Relaxed structures from a DFT study of the gas-phase addition MoO2Br2 + SiH4 → MoO(SiH3)(OH)Br2

They can include metastable forms and fragments. Learned potentials proposed many of the starting structures.

A free molecule (2 Br, 4 H, 1 Mo, 2 O and 1 Si atoms, singlet), relaxed in ωB97X-D3(BJ):
10
pbc="F F F"
Mo -0.057 -0.981 0.311
Br 1.836 0.541 0.883
Br -1.28 -1.329 -1.714
O 1.312 -2.249 0.355
H 2.254 -2.051 0.253
O -1.042 -1.024 1.622
Si -0.643 1.443 -0.324
H 0.172 1.827 -1.498
H -0.47 2.377 0.808
H -2.082 1.446 -0.695
